Relaxed surfaces of Ga3In5N8 (P-4)

Miller indices refer to the conventional cell with roughly a = 4.8 Å, c = 9.6 Å. A slab's termination, or an adsorbate's site, needn't be the most stable one. Unless it was free, the lattice is the bulk crystal's, which may come from another functional.

A (110) slab (9 Ga, 15 In and 24 N atoms), relaxed in r2SCAN with the first 16 atoms held:
48
Lattice="6.8184 0 0 0 9.5485 0 0 0 23.0989" pbc="T T F"
N 3.532 1.155 10.579
In 1.705 2.311 10.692
Ga 5.114 2.313 10.692
N 0.123 6.08 10.681
N 3.286 6.08 10.703
Ga 1.705 7.235 10.692
In 5.114 7.238 10.692
N 6.695 1.155 10.804
N 5.103 3.468 12.273
N 1.592 8.394 12.273
Ga 0 0 12.396
In 3.409 0 12.396
In 0 4.774 12.396
In 3.409 4.774 12.396
N 1.715 3.468 12.52
N 5.226 8.394 12.52
N 0.107 1.226 7.2
N 3.531 6.057 7.185
N 6.703 6.18 7.245
N 3.27 1.105 7.381
In 5.078 2.103 7.44
In 1.742 7.069 7.4
Ga 5.078 7.018 7.53
Ga 1.704 2.081 7.56
N 1.698 3.507 8.845
In 3.417 4.776 8.926
In 6.811 4.792 8.897
N 4.992 8.417 8.851
In 0.005 9.523 8.964
Ga 3.397 9.538 8.973
N 5.123 3.496 9.1
N 1.819 8.403 9.108
N 0.123 1.169 13.993
Ga 1.691 2.323 14.137
In 5.127 2.306 14.133
N 3.529 6.083 14.134
In 1.697 7.208 14.126
Ga 5.112 7.234 14.148
N 3.288 1.192 14.212
N 6.69 6.081 14.169
Ga 3.381 9.328 15.526
N 1.684 3.446 15.716
In 3.411 4.56 15.665
In 6.794 4.577 15.695
N 4.993 8.419 15.688
In 0.007 9.372 15.68
N 1.817 8.418 15.923
N 5.109 3.449 15.972

A (102) slab (12 Ga, 20 In and 32 N atoms), relaxed in r2SCAN with the first 32 atoms held:
64
Lattice="4.8213 0 0 0 13.5704 0 0 0 26.4959" pbc="T T F"
In 0 10.058 10.644
N 3.521 11.785 10.562
N 3.696 1.776 10.711
N 3.783 5.044 10.731
Ga 0 6.719 10.698
In 0 13.504 10.698
Ga 0 3.378 10.751
N 3.608 8.269 10.788
N 1.213 6.793 12.249
Ga 2.411 8.346 12.342
In 2.411 1.667 12.449
N 1.039 3.342 12.417
In 2.411 5.006 12.394
N 1.3 9.959 12.371
In 2.411 11.791 12.394
N 1.126 13.499 12.541
In 0 6.632 14.037
N 3.521 8.359 13.955
N 3.783 1.618 14.124
Ga 0 3.293 14.091
In 0 10.078 14.091
N 3.696 11.921 14.104
Ga 0 13.523 14.143
N 3.608 4.843 14.18
N 1.213 3.367 15.642
Ga 2.411 4.92 15.734
In 2.411 1.58 15.787
N 1.3 6.533 15.763
In 2.411 8.365 15.787
In 2.411 11.811 15.841
N 1.039 13.487 15.809
N 1.126 10.073 15.933
N 3.635 1.654 7.131
N 3.658 5.25 7.251
N 3.835 8.457 7.339
In 4.633 3.435 7.422
N 3.59 11.648 7.365
In 4.629 13.43 7.4
Ga 4.598 6.802 7.623
Ga 4.604 10.116 7.594
In 2.428 1.649 8.94
In 2.398 8.433 8.938
N 1.236 10.223 8.86
Ga 2.411 11.778 8.906
N 1.322 13.389 8.945
In 2.41 5.082 9.018
N 1.073 6.758 9.041
N 1.148 3.354 9.125
N 3.539 4.934 17.369
In 4.813 3.213 17.475
In 0.007 6.644 17.523
N 3.722 8.493 17.535
N 3.782 11.763 17.55
Ga 4.808 13.428 17.519
N 3.624 1.419 17.583
Ga 0.008 10.106 17.571
Ga 2.175 1.499 18.847
In 2.224 11.785 19.038
N 1.171 13.542 19.039
In 2.235 4.89 19.079
In 2.215 8.389 19.085
N 1.294 3.079 19.19
N 1.067 10.093 19.204
N 1.176 6.626 19.355

A (001) slab (6 Ga, 10 In and 16 N atoms), relaxed in r2SCAN with the first 16 atoms held:
32
Lattice="4.8213 0 0 0 4.8213 0 0 0 32.1312" pbc="T T F"
N 1.039 1.213 11.793
N 3.783 3.608 11.793
In 2.411 0 12.949
Ga 0 2.411 12.952
N 3.696 1.3 14.107
N 1.126 3.521 14.107
In 0 0 15.413
In 2.411 2.411 15.413
N 1.3 1.126 16.719
N 3.521 3.696 16.719
Ga 2.411 0 17.874
In 0 2.411 17.876
N 3.608 1.039 19.032
N 1.213 3.783 19.032
Ga 0 0 20.187
In 2.411 2.411 20.187
N 1.983 1.921 7.411
N 2.838 2.9 7.411
In 0 2.411 8.259
Ga 2.411 0 8.366
N 3.681 0.978 9.468
N 1.141 3.843 9.468
In 2.411 2.411 10.605
Ga 0 0 10.679
N 1.041 1.208 21.327
N 3.781 3.614 21.327
In 2.411 0 22.51
Ga 0 2.411 22.487
N 3.69 1.315 23.641
N 1.132 3.506 23.641
In 0 0 25.004
In 2.411 2.411 25.041

A (111) slab (12 Ga, 20 In and 32 N atoms), relaxed in r2SCAN with the first 24 atoms held:
64
Lattice="6.8184 0 0 3.4092 10.1389 0 0 0 26.7539" pbc="T T F"
N 5.103 10.008 11.002
N 8.534 9.925 11.234
In 3.409 1.057 11.557
In 6.818 1.057 11.557
N 6.942 7.252 11.84
N 3.286 7.176 12.051
In 5.114 8.303 12.334
Ga 8.523 8.305 12.335
N 5.001 4.508 12.658
N 1.817 4.425 12.89
Ga 3.409 5.553 13.163
In 6.818 5.553 13.163
N 3.286 1.71 13.612
N 6.942 1.718 13.591
Ga 1.705 2.802 13.99
In 5.114 2.804 13.991
N 8.512 8.861 14.213
N 5.125 8.778 14.445
In 3.409 10.05 14.768
In 6.818 10.05 14.768
N 3.532 6.106 15.05
N 6.695 6.03 15.262
Ga 5.114 7.159 15.546
In 8.523 7.157 15.545
N 6.941 4.073 7.124
N 3.286 4.181 7.228
In 5.151 4.91 7.657
Ga 1.66 4.851 7.769
N 5.093 1.111 7.965
N 1.726 1.012 8.216
In 3.391 2.25 8.184
In 6.834 2.192 8.199
N 3.516 8.481 8.831
N 6.671 8.336 8.94
In 8.473 9.429 8.977
Ga 5.124 9.452 9.059
N 8.398 5.692 9.493
N 5.227 5.578 9.721
In 3.419 6.72 9.915
Ga 6.797 6.729 9.927
N 3.529 2.867 10.379
N 6.7 2.861 10.413
In 1.705 3.922 10.763
Ga 5.116 3.92 10.757
N 1.606 3.374 15.91
N 5.232 3.24 16.138
In 3.463 4.418 16.359
Ga 6.794 4.404 16.353
N 3.525 0.526 16.887
N 6.682 0.533 16.917
In 1.697 1.642 17.21
Ga 5.098 1.626 17.269
N 5.092 7.682 17.433
N 8.528 7.636 17.794
In 3.431 8.85 17.937
In 6.777 8.849 17.975
N 6.876 4.993 18.293
Ga 8.52 5.856 18.463
N 3.35 4.964 18.573
N 4.963 2.199 19.131
In 5.167 6.227 19.145
N 1.793 2.183 19.317
Ga 3.373 3.147 19.252
In 6.781 3.135 19.389
